Relaxed surfaces of NaBiSe2 (I41/amd)

Miller indices refer to the conventional cell with roughly a = 5.9 Å, c = 11.9 Å. A slab's termination, or an adsorbate's site, needn't be the most stable one. Unless it was free, the lattice is the bulk crystal's, which may come from another functional.

A (100) slab (8 Bi, 8 Na and 16 Se atoms), relaxed in r2SCAN+rVV10 with the first 16 atoms held:
32
Lattice="5.8679 0 0 0 12.0405 0 0 0 23.6218" pbc="T T F"
Bi 2.934 0 10.344
Se 0 0.082 10.344
Se 2.934 2.928 10.344
Bi 0 3.01 10.344
Se 0 5.938 10.344
Na 2.934 6.02 10.344
Na 0 9.03 10.344
Se 2.934 9.112 10.344
Na 0 0 13.278
Na 2.934 3.01 13.278
Se 0 3.092 13.278
Bi 0 6.02 13.278
Se 2.934 6.102 13.278
Se 0 8.949 13.278
Bi 2.934 9.03 13.278
Se 2.934 11.959 13.278
Na 0 0.011 7.447
Na 2.934 2.999 7.447
Se 2.934 6.073 7.385
Se 0 8.977 7.385
Se 0 3.077 7.563
Bi 0 5.985 7.615
Bi 2.934 9.065 7.615
Se 2.934 11.974 7.563
Bi 0 3.045 16.007
Bi 2.934 12.006 16.007
Se 0 5.953 16.059
Se 2.934 9.097 16.059
Se 0 0.053 16.236
Se 2.934 2.957 16.236
Na 2.934 6.032 16.175
Na 0 9.019 16.175

A (101) slab (6 Bi, 6 Na and 12 Se atoms), relaxed in r2SCAN+rVV10 with the first 8 atoms held:
24
Lattice="5.8679 0 0 -2.9339 6.6971 0 0 0 29.3258" pbc="T T F"
Na 2.934 0.135 12.685
Se 0 0.209 12.721
Bi 0 2.841 14.004
Se 2.934 2.915 14.039
Se 0 5.473 15.286
Bi 2.934 5.547 15.322
Se 0 1.482 16.605
Na 2.934 1.556 16.641
Se 0 2.765 7.384
Na 2.934 2.816 7.459
Se 2.934 5.523 8.548
Bi 0 5.28 8.764
Bi 0 1.433 9.794
Se 2.934 1.384 9.965
Se 0 4.131 11.197
Na 2.934 4.166 11.299
Na 0 4.222 18.027
Se 2.934 4.257 18.129
Se 2.934 0.307 19.36
Bi 0 0.257 19.532
Bi 2.934 3.108 20.562
Se 0 2.866 20.777
Na 0 5.572 21.866
Se 2.934 5.623 21.942

A (102) slab (10 Bi, 10 Na and 20 Se atoms), relaxed in r2SCAN+rVV10 with the first 16 atoms held:
40
Lattice="5.8679 0 0 0 16.8137 0 0 0 25.3251" pbc="T T F"
Se 0 2.205 11.555
Na 2.934 2.263 11.612
Se 0 6.408 11.555
Bi 2.934 6.467 11.612
Bi 2.934 10.67 11.612
Na 2.934 14.874 11.612
Se 0 10.729 11.669
Se 0 14.932 11.669
Bi 0 0.215 13.713
Na 0 4.419 13.713
Na 0 8.622 13.713
Se 2.934 8.564 13.656
Bi 0 12.826 13.713
Se 2.934 12.767 13.656
Se 2.934 0.274 13.77
Se 2.934 4.477 13.77
Se 0 14.867 7.332
Se 0 2.199 7.42
Na 2.934 2.329 7.456
Bi 2.934 14.672 7.646
Bi 0 0.164 9.238
Se 2.934 0.032 9.349
Se 2.934 12.631 9.264
Se 2.934 4.353 9.504
Bi 0 4.117 9.629
Na 0 12.852 9.565
Se 2.934 8.489 9.699
Na 0 8.572 9.678
Na 2.934 14.924 15.647
Se 0 15.007 15.626
Bi 2.934 2.565 15.696
Se 0 2.329 15.821
Na 2.934 10.643 15.76
Se 0 6.651 15.976
Bi 2.934 6.519 16.087
Se 0 10.865 16.061
Bi 0 8.824 17.679
Na 0 4.353 17.869
Se 2.934 4.484 17.905
Se 2.934 8.629 17.994

A (103) slab (8 Bi, 8 Na and 16 Se atoms), relaxed in r2SCAN+rVV10 with the first 12 atoms held:
32
Lattice="5.8679 0 0 -2.9339 10.6638 0 0 0 27.2427" pbc="T T F"
Na 0 2.676 11.551
Se 2.934 2.723 11.618
Se 2.934 6.751 12.312
Na 0 6.797 12.379
Se 0 0.209 13.14
Bi 2.934 0.255 13.207
Bi 2.934 4.376 14.035
Se 0 4.422 14.103
Se 0 8.543 14.931
Na 2.934 8.497 14.864
Se 2.934 1.908 15.624
Na 0 1.954 15.692
Se 2.934 3.508 7.367
Bi 0 3.232 7.645
Na 0 7.625 8.274
Se 2.934 7.566 8.268
Se 0 0.929 8.85
Na 2.934 1.11 9.139
Se 0 5.055 9.732
Bi 2.934 5.209 9.665
Bi 2.934 9.079 10.733
Se 0 9.244 10.705
Se 2.934 6.05 16.538
Bi 0 6.215 16.51
Se 2.934 10.239 17.511
Bi 0 10.086 17.578
Na 2.934 3.521 18.103
Se 0 3.702 18.393
Se 0 7.729 18.975
Na 2.934 7.669 18.969
Bi 0 1.398 19.598
Se 2.934 1.123 19.876
